Relaxed structures from a DFT study of one Y atom on free-standing pristine monolayer 1H-MoS2

They can include metastable forms and reference structures, such as a clean host or a free molecule. Learned potentials proposed many of the starting structures, and made any amorphous part.

A slab (Mo27S54Y, net moment 1 μB), relaxed in r2SCAN+rVV10:
82
Lattice="14.2758 8.2421 0 -14.2758 8.2421 0 0 0 17" pbc="T T F"
S -6.361 3.672 6.166
S -3.176 3.672 6.189
S 3.17 3.659 6.207
S 6.355 3.67 6.178
S -7.954 6.423 6.183
S -4.766 6.418 6.165
S -1.582 6.386 6.183
S 1.583 6.384 6.186
S 4.763 6.41 6.171
S 7.954 6.418 6.183
S -0.001 9.144 6.177
S 3.166 9.15 6.17
S -9.525 9.16 6.206
S -6.342 9.167 6.17
S -3.17 9.154 6.172
S 6.334 9.16 6.165
S 9.508 9.156 6.189
S -4.737 11.92 6.186
S -1.585 11.908 6.207
S 1.579 11.91 6.206
S 4.736 11.918 6.183
S -1.607 0.928 6.271
S 0.006 3.588 6.268
S -11.152 6.438 6.265
S -12.704 9.146 6.321
S -3.106 14.684 6.268
S 0.003 14.67 6.321
Mo -7.94 4.584 7.732
Mo -4.778 4.594 7.727
Mo 4.773 4.59 7.739
Mo 7.941 4.584 7.738
Mo -6.348 7.334 7.726
Mo -3.176 7.321 7.727
Mo 0 7.314 7.738
Mo 3.173 7.321 7.731
Mo 6.347 7.331 7.727
Mo -7.915 10.082 7.737
Mo -4.755 10.076 7.731
Mo -1.588 10.055 7.739
Mo 1.587 10.055 7.737
Mo 4.751 10.072 7.726
Mo 7.908 10.083 7.727
Mo -0.044 1.761 7.848
Mo -3.234 1.867 7.764
Mo 3.218 1.864 7.788
Mo -1.599 4.578 7.762
Mo 1.602 4.583 7.771
Mo -9.508 7.331 7.772
Mo 9.511 7.338 7.762
Mo 12.727 7.4 7.848
Mo -3.168 12.804 7.771
Mo -0.006 12.763 7.787
Mo 3.172 12.809 7.772
Mo -12.693 7.329 7.879
S -6.36 3.672 9.284
S -3.218 3.712 9.308
S -0.006 3.67 9.331
S 3.21 3.712 9.323
S 6.361 3.673 9.293
S -7.912 6.407 9.3
S -4.768 6.421 9.282
S -1.594 6.418 9.299
S 1.59 6.423 9.306
S 4.768 6.423 9.287
S 7.921 6.413 9.299
S 11.094 6.412 9.33
S -3.179 9.143 9.287
S -0.001 9.138 9.293
S 3.177 9.146 9.287
S -9.458 9.168 9.32
S -6.333 9.16 9.287
S 6.33 9.16 9.282
S 9.452 9.172 9.308
S -1.609 11.847 9.324
S 1.606 11.847 9.32
S -4.768 11.895 9.306
S 4.771 11.89 9.3
S -11.056 6.383 9.355
S -1.801 1.039 9.513
S -12.483 9.233 9.546
S 0.038 14.435 9.546
Y 14.239 8.262 10.835

A slab (Mo27S54Y, net moment 1 μB), relaxed in r2SCAN+rVV10:
82
Lattice="14.2758 8.2421 0 -14.2758 8.2421 0 0 0 17" pbc="T T F"
S 1.594 0.921 5.995
S -3.174 3.663 6.005
S 0 3.663 6.005
S 3.174 3.662 6.003
S 6.349 3.666 6.002
S -11.104 6.411 6.005
S -7.932 6.411 5.999
S -4.76 6.411 5.999
S -1.587 6.405 6.002
S 1.585 6.411 5.999
S 4.758 6.411 5.999
S 7.929 6.411 6.005
S 11.109 6.415 6.038
S 12.688 9.15 6.038
S -9.518 9.161 6.003
S -6.346 9.158 5.999
S -3.171 9.156 6.003
S -0.003 9.156 6.003
S 3.171 9.158 5.999
S 6.343 9.161 6.003
S 9.507 9.163 5.995
S -4.76 11.905 6.005
S -1.587 11.895 5.995
S 1.585 11.905 6.005
S 4.753 11.908 6.002
S 7.927 11.904 6.003
S -0.008 14.657 6.038
Mo 0.029 1.833 7.562
Mo 3.173 1.833 7.564
Mo -7.934 4.58 7.557
Mo -4.763 4.583 7.557
Mo -1.587 4.578 7.563
Mo 1.588 4.583 7.557
Mo 4.76 4.581 7.557
Mo 7.931 4.58 7.563
Mo -9.513 7.327 7.557
Mo -6.346 7.326 7.555
Mo -3.174 7.324 7.557
Mo -0.001 7.323 7.557
Mo 3.171 7.326 7.555
Mo 6.339 7.327 7.557
Mo 12.688 7.327 7.602
Mo -12.674 7.352 7.562
Mo 9.5 7.352 7.562
Mo -7.929 10.075 7.557
Mo -4.761 10.069 7.557
Mo -1.587 10.072 7.564
Mo 1.587 10.069 7.557
Mo 4.755 10.075 7.557
Mo 7.929 10.075 7.564
Mo 11.072 10.075 7.562
Mo -3.16 12.795 7.562
Mo -0.015 12.795 7.562
Mo 3.17 12.822 7.563
S 1.597 0.922 9.138
S -6.35 3.67 9.115
S -3.183 3.671 9.117
S 0.008 3.671 9.117
S 3.175 3.67 9.115
S 6.344 3.663 9.114
S -11.093 6.415 9.117
S -7.929 6.411 9.113
S -4.762 6.413 9.113
S -1.587 6.411 9.114
S 1.587 6.413 9.113
S 4.755 6.411 9.113
S 7.918 6.415 9.117
S -9.511 9.158 9.115
S -6.347 9.155 9.113
S -3.177 9.151 9.115
S 0.002 9.151 9.115
S 3.172 9.155 9.113
S 6.336 9.158 9.115
S 9.505 9.165 9.138
S -4.762 11.893 9.117
S -1.587 11.892 9.138
S 1.587 11.893 9.117
S 4.758 11.905 9.114
S -1.587 0.944 9.175
S 11.078 6.397 9.174
S 0.023 14.639 9.174
Y 12.688 7.326 11.005

A slab (Mo27S54Y, net moment 1 μB), relaxed in r2SCAN+rVV10:
82
Lattice="14.2758 8.2421 0 -14.2758 8.2421 0 0 0 17" pbc="T T F"
S -1.561 0.908 6.04
S 0.018 3.644 6.04
S -6.327 3.655 6.004
S -3.164 3.657 5.996
S 3.2 3.657 5.996
S -7.918 6.402 6.003
S -4.743 6.399 6.004
S -1.569 6.4 6.006
S 1.605 6.399 6.007
S 4.779 6.398 6.004
S 7.954 6.402 6.004
S -9.498 9.147 6.006
S -6.326 9.147 6
S -3.154 9.147 6
S 0.018 9.141 6.004
S 3.191 9.146 6
S 6.363 9.146 6
S 9.535 9.147 6.006
S -12.679 9.151 6.04
S -7.912 11.897 6.004
S -4.74 11.895 6
S -1.566 11.893 6.005
S 1.602 11.892 6.005
S 4.777 11.894 6
S -3.154 14.642 6.007
S 0.018 14.631 5.997
S 3.19 14.641 6.006
Mo -3.171 1.845 7.563
Mo 0.018 1.82 7.605
Mo -7.916 4.569 7.558
Mo -4.742 4.569 7.565
Mo -1.599 4.57 7.563
Mo 1.636 4.568 7.564
Mo 4.778 4.569 7.565
Mo -9.5 7.316 7.564
Mo -6.329 7.317 7.558
Mo -3.158 7.319 7.558
Mo 0.018 7.314 7.564
Mo 3.194 7.319 7.558
Mo 6.365 7.316 7.558
Mo 9.536 7.316 7.565
Mo -11.069 10.088 7.564
Mo -7.907 10.063 7.558
Mo -4.741 10.063 7.556
Mo -1.568 10.06 7.558
Mo 1.605 10.059 7.558
Mo 4.777 10.062 7.556
Mo 7.944 10.063 7.558
Mo -6.324 12.811 7.558
Mo -3.156 12.806 7.559
Mo 0.018 12.808 7.566
Mo 3.193 12.805 7.558
Mo -1.552 15.531 7.564
Mo 1.59 15.53 7.563
S -3.165 3.659 9.139
S 3.203 3.658 9.14
S -7.913 6.4 9.115
S -4.745 6.406 9.116
S -1.578 6.407 9.118
S 1.614 6.407 9.118
S 4.781 6.405 9.116
S 7.949 6.399 9.116
S -6.324 9.147 9.114
S -3.156 9.149 9.114
S 0.018 9.147 9.115
S 3.193 9.149 9.114
S 6.36 9.147 9.114
S -9.487 9.151 9.118
S 9.523 9.151 9.118
S -7.905 11.894 9.116
S -4.741 11.891 9.114
S -1.571 11.887 9.116
S 1.608 11.887 9.116
S 4.778 11.891 9.114
S 7.941 11.895 9.116
S -3.156 14.63 9.118
S 0.019 14.628 9.141
S 3.193 14.629 9.118
S 0.017 3.681 9.176
S -12.645 9.132 9.175
S 12.682 9.133 9.177
Y 0.02 1.821 11.004
